Relaxed structures: Pm-3n Nb3Pt(100) on P63/mmc Ru(10-11)

3 cells of Nb3Pt(100) on 6 of Ru(10-11), with [010] along [2-1-1-3]; the film is strained by +2.1% and −3.4% in the plane and +0.8% along its normal. The learned potential PET-MAD placed the film on the substrate, for up to three pairs of terminations. DFT then relaxed up to 6 Å on each side of the interface, with the rest of the substrate held and the rest of the film rigid, and the same atoms of each slab alone.

The interface (45 Nb, 15 Pt and 72 Ru atoms), relaxed in r2SCAN+rVV10:
132
Lattice="1.3496 4.8653 0 -14.8454 4.8653 0 0 0 38.4" pbc="T T F"
Ru -13.497 4.692 7.274
Ru -10.798 4.692 7.274
Ru -8.099 4.692 7.274
Ru -5.4 4.692 7.274
Ru -2.7 4.692 7.274
Ru -0.001 4.692 7.274
Ru -6.748 2.472 7.558
Ru -4.049 2.472 7.558
Ru -1.35 2.472 7.558
Ru -13.496 7.337 7.558
Ru -10.797 7.337 7.558
Ru -8.098 7.337 7.558
Ru -2.701 0.918 9.23
Ru -0.002 0.918 9.23
Ru -12.148 5.783 9.23
Ru -9.449 5.783 9.23
Ru -6.75 5.783 9.23
Ru -4.051 5.783 9.23
Ru -10.797 3.544 9.534
Ru -8.098 3.544 9.534
Ru -5.399 3.544 9.534
Ru -2.7 3.544 9.534
Ru 0 3.544 9.534
Ru -12.147 8.409 9.534
Ru -4.049 2.057 11.283
Ru -1.35 2.057 11.283
Ru -13.496 6.922 11.283
Ru -10.797 6.922 11.283
Ru -8.098 6.922 11.283
Ru -5.399 6.922 11.283
Ru -12.147 4.677 11.62
Ru -9.448 4.677 11.62
Ru -6.748 4.677 11.62
Ru -4.049 4.677 11.62
Ru -1.35 4.677 11.62
Ru -13.496 9.542 11.62
Ru -8.101 3.177 13.331
Ru -5.411 3.172 13.322
Ru -2.69 3.191 13.338
Ru 0.006 3.192 13.301
Ru -9.45 8.043 13.327
Ru -12.142 8.085 13.341
Ru -1.35 0.95 13.637
Ru -10.798 5.806 13.647
Ru -2.708 5.819 13.649
Ru -13.471 5.826 13.659
Ru -8.097 5.792 13.679
Ru -5.408 5.783 13.656
Ru -4.03 4.306 15.337
Ru -1.346 4.341 15.311
Ru -13.497 9.229 15.293
Ru -9.476 4.28 15.363
Ru -6.756 4.285 15.39
Ru -12.153 4.364 15.391
Ru -2.635 2.042 15.74
Ru -5.412 2.052 15.73
Ru 0.006 2.089 15.675
Ru -9.488 6.907 15.734
Ru -12.104 6.96 15.734
Ru -6.783 6.9 15.752
Ru -5.4 5.37 17.333
Ru -8.114 5.242 17.437
Ru -2.72 5.399 17.42
Ru -13.484 5.587 17.391
Ru -10.804 5.445 17.506
Ru -1.28 3.227 17.581
Ru -13.482 8.254 17.616
Ru -4.026 3.155 17.669
Ru -8.163 7.917 17.651
Ru -10.801 8.142 17.811
Ru -6.702 3.058 18.067
Ru -1.389 0.681 18.273
Nb -6.809 5.852 19.631
Nb 0.26 2.638 19.73
Nb -4.494 4.726 19.706
Nb -9.393 6.451 19.659
Nb -12.013 6.83 19.659
Nb -2.099 3.805 19.838
Pt -13.882 4.704 19.811
Pt -3.867 1.74 19.874
Pt -8.689 3.781 19.909
Nb -11.335 4.215 20.693
Nb -6.317 2.776 20.833
Nb -1.474 0.817 20.864
Pt -10.676 6.662 22.223
Nb -3.61 3.028 22.342
Pt -0.764 3.344 22.327
Nb -8.518 4.76 22.349
Pt -5.71 5.148 22.283
Nb -13.494 6.146 22.286
Nb -7.83 7.191 22.274
Nb -12.806 8.577 22.315
Nb -2.895 5.451 22.371
Nb -1.453 0.949 23.541
Nb -6.378 2.675 23.515
Nb -11.34 4.228 23.457
Pt -3.916 1.806 24.873
Nb 0.471 3.015 24.877
Pt -8.864 3.427 24.873
Nb -1.996 3.833 24.877
Nb -4.477 4.637 24.877
Pt -13.813 5.049 24.873
Nb -6.944 5.455 24.877
Nb -9.425 6.259 24.877
Nb -11.892 7.076 24.877
Nb -1.441 0.995 26.129
Nb -6.39 2.617 26.129
Nb -11.338 4.239 26.129
Pt -0.766 3.428 27.429
Pt -5.714 5.05 27.429
Pt -10.663 6.671 27.429
Nb -3.584 3.025 27.484
Nb -8.532 4.646 27.484
Nb -2.904 5.455 27.478
Nb -13.481 6.268 27.484
Nb -7.852 7.077 27.478
Nb -12.8 8.699 27.478
Nb -1.445 0.995 28.733
Nb -6.394 2.616 28.733
Nb -11.342 4.238 28.733
Nb 0.457 3.037 29.957
Nb -1.982 3.814 29.956
Nb -4.491 4.659 29.957
Nb -6.93 5.436 29.956
Nb -9.44 6.28 29.957
Nb -11.879 7.058 29.956
Pt -3.92 1.805 30.062
Pt -8.868 3.427 30.062
Pt -13.817 5.049 30.062
Nb -1.449 0.995 31.163
Nb -6.397 2.616 31.163
Nb -11.346 4.238 31.163

The strained slab of Pm-3n Nb3Pt(100) alone (45 Nb and 15 Pt atoms), relaxed in r2SCAN+rVV10:
60
Lattice="1.3496 4.8653 0 -14.8454 4.8653 0 0 0 25.6" pbc="T T F"
Nb 0.431 3.05 7.101
Nb -2.021 3.845 7.104
Nb -4.517 4.672 7.101
Nb -6.97 5.467 7.104
Nb -9.465 6.294 7.101
Nb -11.918 7.089 7.104
Pt -3.945 1.826 7.214
Pt -8.893 3.448 7.214
Pt -13.842 5.069 7.214
Nb -1.47 1.015 8.116
Nb -6.418 2.637 8.116
Nb -11.367 4.258 8.116
Nb -3.623 3.061 9.643
Pt -0.795 3.447 9.586
Nb -8.572 4.683 9.643
Pt -5.743 5.069 9.586
Nb -2.916 5.457 9.644
Nb -13.52 6.305 9.643
Pt -10.692 6.691 9.586
Nb -7.864 7.079 9.644
Nb -12.813 8.7 9.644
Nb -1.472 1.015 10.825
Nb -6.42 2.637 10.825
Nb -11.369 4.258 10.825
Pt -3.947 1.827 12.177
Nb 0.44 3.037 12.18
Pt -8.896 3.449 12.177
Nb -2.027 3.855 12.18
Nb -4.509 4.659 12.18
Pt -13.844 5.071 12.177
Nb -6.975 5.477 12.18
Nb -9.457 6.281 12.18
Nb -11.924 7.098 12.18
Nb -1.473 1.017 13.433
Nb -6.421 2.639 13.433
Nb -11.37 4.26 13.433
Pt -0.797 3.45 14.732
Pt -5.746 5.072 14.732
Pt -10.694 6.693 14.732
Nb -3.615 3.047 14.788
Nb -8.564 4.668 14.788
Nb -2.935 5.477 14.781
Nb -13.512 6.29 14.788
Nb -7.883 7.099 14.781
Nb -12.832 8.721 14.781
Nb -1.477 1.017 16.036
Nb -6.425 2.638 16.036
Nb -11.374 4.26 16.036
Nb 0.426 3.059 17.26
Nb -2.013 3.836 17.259
Nb -4.523 4.68 17.26
Nb -6.962 5.458 17.259
Nb -9.471 6.302 17.26
Nb -11.91 7.08 17.259
Pt -3.951 1.827 17.365
Pt -8.9 3.449 17.365
Pt -13.848 5.071 17.365
Nb -1.48 1.016 18.466
Nb -6.429 2.638 18.466
Nb -11.377 4.26 18.466

The interface (45 Nb, 15 Pt and 72 Ru atoms), relaxed in r2SCAN+rVV10:
132
Lattice="1.3496 4.8653 0 -14.8454 4.8653 0 0 0 38.4" pbc="T T F"
Ru -13.497 4.692 7.58
Ru -10.798 4.692 7.58
Ru -8.099 4.692 7.58
Ru -5.4 4.692 7.58
Ru -2.7 4.692 7.58
Ru -0.001 4.692 7.58
Ru -6.748 2.472 7.865
Ru -4.049 2.472 7.865
Ru -1.35 2.472 7.865
Ru -13.496 7.337 7.865
Ru -10.797 7.337 7.865
Ru -8.098 7.337 7.865
Ru -2.701 0.918 9.537
Ru -0.002 0.918 9.537
Ru -12.148 5.783 9.537
Ru -9.449 5.783 9.537
Ru -6.75 5.783 9.537
Ru -4.051 5.783 9.537
Ru -10.797 3.544 9.841
Ru -8.098 3.544 9.841
Ru -5.399 3.544 9.841
Ru -2.7 3.544 9.841
Ru 0 3.544 9.841
Ru -12.147 8.409 9.841
Ru -4.049 2.057 11.59
Ru -1.35 2.057 11.59
Ru -13.496 6.922 11.59
Ru -10.797 6.922 11.59
Ru -8.098 6.922 11.59
Ru -5.399 6.922 11.59
Ru -12.147 4.677 11.927
Ru -9.448 4.677 11.927
Ru -6.748 4.677 11.927
Ru -4.049 4.677 11.927
Ru -1.35 4.677 11.927
Ru -13.496 9.542 11.927
Ru -8.1 3.199 13.627
Ru -5.391 3.185 13.646
Ru -2.701 3.175 13.615
Ru 0.002 3.177 13.617
Ru -12.137 8.047 13.62
Ru -9.442 8.062 13.639
Ru -1.347 0.923 13.949
Ru -13.497 5.797 13.954
Ru -10.793 5.817 13.972
Ru -8.098 5.816 13.966
Ru -5.383 5.809 13.969
Ru -2.706 5.8 13.975
Ru -6.767 4.324 15.633
Ru -12.154 4.321 15.684
Ru -4.03 4.318 15.699
Ru -1.349 4.287 15.674
Ru -9.449 4.364 15.674
Ru -13.474 9.163 15.652
Ru 0.027 2.036 15.976
Ru -2.731 2.096 16.023
Ru -12.111 6.873 16.006
Ru -6.759 6.976 16.016
Ru -5.369 2.09 16.06
Ru -9.432 6.972 16.078
Ru -1.385 0.572 17.569
Ru -5.483 5.398 17.602
Ru -8.018 5.498 17.747
Ru -13.503 5.396 17.795
Ru -10.853 5.39 17.843
Ru -2.577 5.366 17.754
Ru -13.496 7.91 17.942
Ru -9.287 3.324 18.034
Ru -10.903 8.062 18.005
Ru -1.313 3.101 18.125
Ru -4.005 3.166 18.138
Ru -6.702 3.197 18.164
Nb -4.267 5.952 19.511
Nb -9.344 6.925 19.502
Nb 0.63 4.479 19.663
Nb -2.826 1.544 20.301
Nb -12.198 6.904 20.301
Nb -7.139 5.215 20.4
Nb -2.22 3.964 20.505
Nb -12.724 4.421 20.45
Nb -7.895 2.83 20.559
Pt -0.075 1.962 20.739
Pt -10.024 4.662 20.695
Pt -5.028 3.451 20.766
Nb 0.632 4.257 22.119
Nb -4.329 5.826 22.056
Nb -9.372 7.219 22.059
Nb -1.316 2.197 23.197
Nb -3.786 2.968 23.198
Nb -6.289 3.742 23.212
Nb -8.763 4.48 23.182
Pt -1.862 5.042 23.208
Nb -11.23 5.316 23.171
Nb -13.684 6.181 23.166
Pt -6.848 6.51 23.203
Pt -11.791 8.166 23.201
Nb 0.594 4.152 24.593
Nb -4.357 5.772 24.562
Nb -9.311 7.375 24.558
Nb -2.904 1.309 25.799
Pt -0.087 1.711 25.802
Nb -7.852 2.93 25.799
Pt -5.035 3.333 25.802
Nb -2.223 3.737 25.797
Nb -12.801 4.552 25.799
Pt -9.984 4.955 25.802
Nb -7.171 5.358 25.797
Nb -12.12 6.98 25.797
Nb 0.587 4.141 27.146
Nb -4.362 5.763 27.146
Nb -9.31 7.385 27.146
Nb -1.318 2.127 28.344
Nb -3.799 2.904 28.345
Nb -6.266 3.749 28.344
Nb -8.747 4.526 28.345
Pt -1.884 4.953 28.334
Nb -11.215 5.371 28.344
Nb -13.696 6.148 28.345
Pt -6.833 6.575 28.334
Pt -11.781 8.197 28.334
Nb 0.593 4.135 29.819
Nb -4.355 5.757 29.819
Nb -9.304 7.378 29.819
Nb -2.873 1.288 30.842
Pt -0.095 1.705 30.786
Nb -7.821 2.91 30.842
Pt -5.043 3.327 30.786
Nb -2.248 3.777 30.829
Nb -12.77 4.532 30.842
Pt -9.992 4.949 30.786
Nb -7.196 5.399 30.829
Nb -12.145 7.021 30.829

The strained slab of Pm-3n Nb3Pt(100) alone (45 Nb and 15 Pt atoms), relaxed in r2SCAN+rVV10:
60
Lattice="1.3496 4.8653 0 -14.8454 4.8653 0 0 0 25.6" pbc="T T F"
Nb 0.592 4.151 7.106
Nb -4.356 5.774 7.106
Nb -9.305 7.395 7.106
Pt -5.03 3.343 8.15
Pt -0.081 1.721 8.15
Pt -9.978 4.965 8.15
Nb -2.908 1.294 8.295
Nb -7.857 2.916 8.295
Nb -2.202 3.78 8.299
Nb -12.806 4.537 8.296
Nb -7.15 5.401 8.299
Nb -12.098 7.023 8.298
Nb 0.594 4.155 9.572
Nb -4.354 5.777 9.572
Nb -9.303 7.399 9.572
Nb -1.32 2.136 10.79
Nb -3.788 2.932 10.79
Nb -6.268 3.758 10.79
Nb -8.736 4.553 10.79
Nb -11.216 5.38 10.79
Nb -13.685 6.176 10.79
Pt -1.879 4.968 10.878
Pt -6.827 6.59 10.878
Pt -11.776 8.212 10.878
Nb 0.595 4.158 12.161
Nb -4.354 5.78 12.161
Nb -9.302 7.402 12.161
Nb -2.895 1.323 13.414
Pt -0.078 1.726 13.418
Nb -7.843 2.945 13.414
Pt -5.027 3.347 13.418
Nb -2.214 3.751 13.413
Nb -12.792 4.566 13.414
Pt -9.975 4.969 13.418
Nb -7.162 5.372 13.413
Nb -12.111 6.994 13.413
Nb 0.596 4.155 14.761
Nb -4.353 5.777 14.761
Nb -9.301 7.399 14.761
Pt -1.875 4.967 15.95
Pt -6.824 6.589 15.95
Pt -11.772 8.211 15.95
Nb -1.309 2.141 15.959
Nb -3.79 2.918 15.96
Nb -6.258 3.763 15.959
Nb -8.739 4.54 15.96
Nb -11.206 5.385 15.959
Nb -13.687 6.162 15.96
Nb 0.602 4.149 17.434
Nb -4.346 5.771 17.434
Nb -9.295 7.393 17.434
Pt -0.086 1.719 18.402
Pt -5.034 3.341 18.402
Nb -2.239 3.791 18.445
Pt -9.983 4.963 18.402
Nb -7.187 5.413 18.445
Nb -12.136 7.035 18.445
Nb -2.864 1.302 18.457
Nb -7.812 2.924 18.457
Nb -12.761 4.546 18.457
